Relaxed structures from a DFT study of the aqueous oxidation of the Ge-H bond of Ge(GeH3)2(SiH3)-H (a cluster model of SiGe) by HO2⁻; 3 further explicit waters, one-step oxidation

They can include metastable forms and fragments. Learned potentials proposed many of the starting structures.

The reactants' complex (3 Ge, 17 H, 5 O and 1 Si atoms, charge -1, singlet), relaxed in B3LYP-D4 in a continuum of water:
26
pbc="F F F"
Si -2.205 0.968 0.037
Ge -1.541 -0.688 -1.553
Ge 0.811 -0.629 -2.192
Ge -2.135 -2.935 -0.812
H -2.361 -0.415 -2.842
O 1.564 0.879 1.202
O 2.971 0.575 0.941
O 1.081 2.925 -0.366
O 0.543 -1.431 1.937
O 1.597 2.05 3.56
H -2.111 2.328 -0.554
H -3.624 0.73 0.419
H -1.378 0.921 1.267
H 1.712 -1.204 -1.08
H 1.288 0.802 -2.516
H 1.018 -1.494 -3.455
H -1.277 -3.367 0.396
H -3.62 -3.006 -0.393
H -1.904 -3.955 -1.947
H 2.924 0.034 0.134
H 1.253 2.126 0.227
H 0.935 2.544 -1.244
H 0.096 -1.799 1.161
H 0.917 -0.547 1.628
H 1.599 1.616 2.65
H 1.847 2.97 3.396

The products' complex (3 Ge, 17 H, 5 O and 1 Si atoms, charge -1, singlet), relaxed in B3LYP-D4 in a continuum of water:
26
pbc="F F F"
Si 0.774 -3.006 -0.032
Ge 0.729 -0.602 0.015
Ge 2.342 0.255 1.654
Ge 1.29 0.308 -2.195
H -0.865 1.398 1.098
O -0.912 -0.054 0.471
O -0.864 2.354 1.452
O -2.37 0.531 -1.607
O -1.791 3.222 -1.052
O -2.358 -1.839 1.707
H 2.081 -3.49 -0.556
H 0.586 -3.582 1.328
H -0.302 -3.538 -0.912
H 2.307 1.801 1.704
H 2.028 -0.26 3.078
H 3.787 -0.17 1.309
H 0.298 -0.18 -3.278
H 1.239 1.852 -2.184
H 2.71 -0.113 -2.639
H -1.429 3.046 -0.154
H -1.898 0.19 -2.381
H -1.795 0.259 -0.811
H 0.07 2.552 1.62
H -2.028 2.321 -1.368
H -1.852 -2.108 2.486
H -1.777 -1.146 1.248
